Relaxed crystal structures

ZrMnCoIr (F-43m), relaxed in r2SCAN:
{"group": "F-43m", "cell": {"a": 6.265}, "sites": [["Zr", "4a", 0, 0, 0], ["Mn", "4b", 0.5, 0.5, 0.5], ["Co", "4c", 0.25, 0.25, 0.25], ["Ir", "4d", 0.75, 0.75, 0.75]]}

Zr2Mn3Co3Ir2 (R3m), relaxed in r2SCAN:
{"group": "R3m", "cell": {"a": 4.354, "c": 26.746}, "sites": [["Zr", "3a", 0, 0, 0], ["Co", "3a", 0, 0, 0.1025], ["Mn", "3a", 0, 0, 0.2092], ["Co", "3a", 0, 0, 0.3018], ["Mn", "3a", 0, 0, 0.4035], ["Ir", "3a", 0, 0, 0.5054], ["Mn", "3a", 0, 0, 0.6009], ["Ir", "3a", 0, 0, 0.7025], ["Zr", "3a", 0, 0, 0.804], ["Co", "3a", 0, 0, 0.9033]]}

Zr2Mn3Co3Ir2 (R-3m), relaxed in r2SCAN:
{"group": "R-3m", "cell": {"a": 4.352, "c": 26.665}, "sites": [["Mn", "3a", 0, 0, 0], ["Co", "6c", 0, 0, 0.1027], ["Mn", "6c", 0, 0, 0.1952], ["Ir", "6c", 0, 0, 0.2994], ["Zr", "6c", 0, 0, 0.4044], ["Co", "3b", 0, 0, 0.5]]}

Zr2Mn3Co3Ir2 (I-4), relaxed in r2SCAN:
{"group": "I-4", "cell": {"a": 9.742, "c": 6.146}, "sites": [["Mn", "2a", 0, 0, 0], ["Mn", "2b", 0, 0, 0.5], ["Co", "2c", 0, 0.5, 0.25], ["Co", "2d", 0, 0.5, 0.75], ["Zr", "8g", 0.4001, 0.1983, 0.0039], ["Mn", "8g", 0.3029, 0.8991, 0.0041], ["Co", "8g", 0.194, 0.0967, 0.2418], ["Ir", "8g", 0.1967, 0.0961, 0.757]]}

ZrMnCoPt (F-43m), relaxed in r2SCAN:
{"group": "F-43m", "cell": {"a": 6.34}, "sites": [["Zr", "4a", 0, 0, 0], ["Mn", "4b", 0.5, 0.5, 0.5], ["Co", "4c", 0.25, 0.25, 0.25], ["Pt", "4d", 0.75, 0.75, 0.75]]}

Zr4Mn5Co7Ir4 (I-4), relaxed in r2SCAN:
{"group": "I-4", "cell": {"a": 9.744, "c": 6.16}, "sites": [["Co", "2a", 0, 0, 0], ["Mn", "2b", 0, 0, 0.5], ["Co", "2c", 0, 0.5, 0.25], ["Co", "2d", 0, 0.5, 0.75], ["Zr", "8g", 0.3993, 0.1995, 0.0029], ["Mn", "8g", 0.3067, 0.8972, 0.0042], ["Co", "8g", 0.1871, 0.0929, 0.2319], ["Ir", "8g", 0.194, 0.095, 0.7608]]}

Zr2Mn3Co3Ir2 (Imm2), relaxed in r2SCAN:
{"group": "Imm2", "cell": {"a": 4.347, "b": 4.345, "c": 30.966}, "sites": [["Mn", "2a", 0, 0, -0.0002], ["Mn", "2a", 0, 0, 0.0908], ["Zr", "2a", 0, 0, 0.1951], ["Mn", "2a", 0, 0, 0.2987], ["Zr", "2a", 0, 0, 0.4017], ["Mn", "2a", 0, 0, 0.5], ["Zr", "2a", 0, 0, 0.5927], ["Mn", "2a", 0, 0, 0.6954], ["Zr", "2a", 0, 0, 0.7989], ["Mn", "2a", 0, 0, 0.9034], ["Co", "2b", 0, 0.5, 0.0441], ["Ir", "2b", 0, 0.5, 0.144], ["Co", "2b", 0, 0.5, 0.247], ["Ir", "2b", 0, 0.5, 0.35], ["Co", "2b", 0, 0.5, 0.4528], ["Co", "2b", 0, 0.5, 0.5442], ["Co", "2b", 0, 0.5, 0.6439], ["Ir", "2b", 0, 0.5, 0.747], ["Co", "2b", 0, 0.5, 0.8502], ["Ir", "2b", 0, 0.5, 0.9522]]}
